Relaxed crystal structures

HgGeSe (P21/m), relaxed in r2SCAN+rVV10:
{"group": "P2_1/m", "cell": {"a": 4.224, "b": 3.904, "c": 8.849, "beta": 89.88}, "sites": [["Hg", "2e", 0.2521, 0.25, 0.474], ["Ge", "2e", 0.1779, 0.25, 0.1488], ["Se", "2e", 0.232, 0.25, 0.8503]]}

GaGeSe4 (I-42m), relaxed in r2SCAN+rVV10:
{"group": "I-42m", "cell": {"a": 5.09, "c": 12.042}, "sites": [["Ga", "2a", 0, 0, 0], ["Ge", "2b", 0, 0, 0.5], ["Se", "8i", 0.2538, 0.2538, 0.129]]}

AlGeSe4 (I-42m), relaxed in r2SCAN+rVV10:
{"group": "I-42m", "cell": {"a": 5.083, "c": 12.096}, "sites": [["Al", "2a", 0, 0, 0], ["Ge", "2b", 0, 0, 0.5], ["Se", "8i", 0.2524, 0.2524, 0.1282]]}

AlGe2Se6 (C222), relaxed in r2SCAN+rVV10:
{"group": "C222", "cell": {"a": 5.113, "b": 15.312, "c": 6.018}, "sites": [["Al", "2a", 0, 0, 0], ["Ge", "4g", 0, 0.3356, 0], ["Se", "8l", 0.2528, 0.084, 0.2578], ["Se", "4k", 0.25, 0.25, 0.7476]]}

Sc6Ge5Se18 (P-3m1), relaxed in r2SCAN+rVV10:
{"group": "P-3m1", "cell": {"a": 11.364, "c": 6.399}, "sites": [["Sc", "6g", 0.3313, 0, 0], ["Ge", "1a", 0, 0, 0], ["Ge", "2d", "1/3", "2/3", 0.1755], ["Ge", "2d", "1/3", "2/3", 0.8055], ["Se", "6i", 0.107, 0.893, 0.2301], ["Se", "6i", 0.4495, 0.5505, 0.2668], ["Se", "6i", 0.7839, 0.2161, 0.2759]]}

ScGeSe3 (P-31m), relaxed in r2SCAN+rVV10:
{"group": "P-31m", "cell": {"a": 6.571, "c": 6.678}, "sites": [["Sc", "2c", "1/3", "2/3", 0], ["Ge", "2e", 0, 0, 0.1752], ["Se", "6k", 0.3501, 0, 0.2583]]}

Sc5Ge4Se14 (C2/m), relaxed in r2SCAN+rVV10:
{"group": "C2/m", "cell": {"a": 6.569, "b": 26.455, "c": 6.584, "beta": 89.63}, "sites": [["Sc", "2a", 0, 0, 0], ["Sc", "4g", 0, 0.4302, 0], ["Sc", "4g", 0, 0.286, 0], ["Ge", "8j", -0.0001, 0.1416, 0.1796], ["Se", "4i", 0.3285, 0, 0.2281], ["Se", "8j", 0.8206, 0.0678, 0.2698], ["Se", "8j", 0.3489, 0.1433, 0.2633], ["Se", "8j", 0.8248, 0.2175, 0.2596]]}

Y5Ge4Se14 (C2/m), relaxed in r2SCAN+rVV10:
{"group": "C2/m", "cell": {"a": 6.871, "b": 27.745, "c": 6.649, "beta": 89.93}, "sites": [["Y", "2a", 0, 0, 0], ["Y", "4g", 0, 0.4286, 0], ["Y", "4g", 0, 0.2855, 0], ["Ge", "8j", 0.0004, 0.1423, 0.1799], ["Se", "4i", 0.3346, 0, 0.2366], ["Se", "8j", 0.8299, 0.0719, 0.2731], ["Se", "8j", 0.3334, 0.1446, 0.2693], ["Se", "8j", 0.8329, 0.2142, 0.2661]]}

Y5Ge4Se14 (C2/m), relaxed in r2SCAN:
{"group": "C2/m", "cell": {"a": 6.91, "b": 27.892, "c": 6.914, "beta": 89.94}, "sites": [["Y", "2a", 0, 0, 0], ["Y", "4g", 0, 0.4287, 0], ["Y", "4g", 0, 0.2856, 0], ["Ge", "8j", 0.0006, 0.1424, 0.1739], ["Se", "4i", 0.3339, 0, 0.2248], ["Se", "8j", 0.8309, 0.0724, 0.2627], ["Se", "8j", 0.3319, 0.1448, 0.2595], ["Se", "8j", 0.8337, 0.214, 0.2554]]}

Y7Ge6Se20 (P2/m), relaxed in r2SCAN+rVV10:
{"group": "P2/m", "cell": {"a": 6.858, "b": 19.801, "c": 6.684, "beta": 89.88}, "sites": [["Y", "1a", 0, 0, 0], ["Y", "2j", 0.5, 0.1, 0], ["Y", "2j", 0.5, 0.3002, 0], ["Y", "2i", 0, 0.4, 0], ["Ge", "4o", 0.0004, 0.1995, 0.1789], ["Ge", "2n", 0.4991, 0.5, 0.177], ["Se", "2m", 0.3348, 0, 0.2355], ["Se", "4o", 0.8297, 0.1009, 0.2722], ["Se", "4o", 0.3336, 0.2027, 0.2687], ["Se", "4o", 0.8325, 0.3005, 0.2652], ["Se", "4o", 0.3319, 0.3998, 0.2673], ["Se", "2n", 0.834, 0.5, 0.2665]]}

In5Ge4Se14 (C2/m), relaxed in r2SCAN+rVV10:
{"group": "C2/m", "cell": {"a": 6.614, "b": 26.774, "c": 6.653, "beta": 89.43}, "sites": [["In", "2a", 0, 0, 0], ["In", "4g", 0, 0.4288, 0], ["In", "4g", 0, 0.2856, 0], ["Ge", "8j", -0.002, 0.142, 0.1802], ["Se", "4i", 0.3254, 0, 0.2316], ["Se", "8j", 0.8207, 0.0697, 0.2745], ["Se", "8j", 0.3436, 0.1439, 0.2651], ["Se", "8j", 0.8264, 0.2167, 0.2647]]}

Y5Ge4Se14 (P-1), relaxed in r2SCAN+rVV10:
{"group": "P-1", "cell": {"a": 6.879, "b": 14.333, "c": 7.671, "alpha": 59.73, "beta": 89.53, "gamma": 76.14}, "sites": [["Y", "1a", 0, 0, 0], ["Y", "2i", 0.5716, 0.8573, -0.0023], ["Y", "2i", 0.7142, 0.5714, -0.002], ["Ge", "2i", 0.8834, 0.2328, 0.185], ["Ge", "2i", 0.1676, 0.6638, 0.1786], ["Se", "2i", 0.3674, 0.9315, 0.2374], ["Se", "2i", 0.7953, 0.0658, 0.2761], ["Se", "2i", 0.9392, 0.7777, 0.272], ["Se", "2i", 0.2267, 0.2109, 0.2755], ["Se", "2i", 0.5146, 0.6339, 0.2693], ["Se", "2i", 0.6546, 0.3516, 0.2709], ["Se", "2i", 0.0823, 0.4954, 0.2682]]}

Y5Ge4Se14 (P1), relaxed in r2SCAN+rVV10:
{"group": "P1", "cell": {"a": 10.197, "b": 10.245, "c": 6.163, "alpha": 89.5, "beta": 90.03, "gamma": 119.84}, "sites": [["Y", "1a", 0.13, 0.358, 0.25], ["Y", "1a", 0.6198, 0.7727, 0.2368], ["Y", "1a", 0.1993, 0.8552, 0.2538], ["Y", "1a", 0.8375, 0.632, 0.7322], ["Y", "1a", 0.3517, 0.2183, 0.7326], ["Ge", "1a", 0.7715, 0.1574, 0.859], ["Ge", "1a", 0.3157, 0.6662, 0.6638], ["Ge", "1a", 0.6442, 0.3379, 0.1756], ["Ge", "1a", -0.025, 0.0011, -0.0101], ["Se", "1a", 0.2396, 0.1495, 0.2964], ["Se", "1a", 0.8306, 0.0936, 0.2495], ["Se", "1a", 0.8782, 0.7382, 0.2881], ["Se", "1a", 0.7333, 0.8457, 0.7892], ["Se", "1a", 0.1337, 0.8934, 0.805], ["Se", "1a", 0.0972, 0.2568, 0.8024], ["Se", "1a", 0.4123, 0.519, 0.5083], ["Se", "1a", 0.4624, 0.904, 0.5044], ["Se", "1a", 0.0729, 0.5653, 0.5085], ["Se", "1a", 0.5523, 0.4805, 0.9967], ["Se", "1a", 0.5035, 0.0973, 1.0117], ["Se", "1a", 0.8892, 0.4304, 1.0175], ["Se", "1a", 0.3142, 0.6641, 0.0447], ["Se", "1a", 0.6518, 0.3311, 0.5496]]}

Y5Ge4Se14 (P1), relaxed in r2SCAN+rVV10:
{"group": "P1", "cell": {"a": 10.143, "b": 10.168, "c": 12.467, "alpha": 90.02, "beta": 89.67, "gamma": 119.05}, "sites": [["Y", "1a", 0.13, 0.358, 0.125], ["Y", "1a", 0.1394, 0.3534, 0.6261], ["Y", "1a", 0.6143, 0.7772, 0.1207], ["Y", "1a", 0.6113, 0.7674, 0.6196], ["Y", "1a", 0.1822, 0.8506, 0.1113], ["Y", "1a", 0.1752, 0.8422, 0.6492], ["Y", "1a", 0.83, 0.63, 0.3748], ["Y", "1a", 0.8256, 0.6225, 0.8634], ["Y", "1a", 0.3451, 0.2057, 0.3731], ["Y", "1a", 0.3524, 0.2104, 0.8634], ["Ge", "1a", 0.7374, 0.1828, 0.3743], ["Ge", "1a", 0.7863, 0.1498, 0.9314], ["Ge", "1a", 0.306, 0.6706, 0.3345], ["Ge", "1a", 0.3133, 0.6603, 0.8322], ["Ge", "1a", 0.6418, 0.3274, 0.081], ["Ge", "1a", 0.6415, 0.3337, 0.5881], ["Ge", "1a", 0.9788, 0.9921, 0.011], ["Ge", "1a", 0.9461, 0.0177, 0.4701], ["Se", "1a", 0.2392, 0.1467, 0.162], ["Se", "1a", 0.8282, 0.0989, 0.1303], ["Se", "1a", 0.8654, 0.7333, 0.1596], ["Se", "1a", 0.73, 0.8434, 0.905], ["Se", "1a", 0.1327, 0.8788, 0.8867], ["Se", "1a", 0.0998, 0.2511, 0.9086], ["Se", "1a", 0.2552, 0.1502, 0.6506], ["Se", "1a", 0.8602, 0.0715, 0.6325], ["Se", "1a", 0.8557, 0.711, 0.6481], ["Se", "1a", 0.7137, 0.8423, 0.3943], ["Se", "1a", 0.1039, 0.902, 0.4329], ["Se", "1a", 0.098, 0.2634, 0.3996], ["Se", "1a", 0.4075, 0.5245, 0.2577], ["Se", "1a", 0.4152, 0.5149, 0.7554], ["Se", "1a", 0.4402, 0.9076, 0.2513], ["Se", "1a", 0.459, 0.8972, 0.7511], ["Se", "1a", 0.0666, 0.5731, 0.2545], ["Se", "1a", 0.0675, 0.5462, 0.7575], ["Se", "1a", 0.5414, 0.4727, 0.4987], ["Se", "1a", 0.5456, 0.4721, 1.0013], ["Se", "1a", 0.5009, 0.0871, 0.0026], ["Se", "1a", 0.5121, 0.0935, 0.5018], ["Se", "1a", 0.8894, 0.4322, 0.0091], ["Se", "1a", 0.8797, 0.416, 0.5018], ["Se", "1a", 0.3105, 0.6606, 0.0215], ["Se", "1a", 0.3025, 0.6652, 0.5235], ["Se", "1a", 0.6393, 0.3399, 0.2715], ["Se", "1a", 0.6536, 0.3183, 0.7726]]}
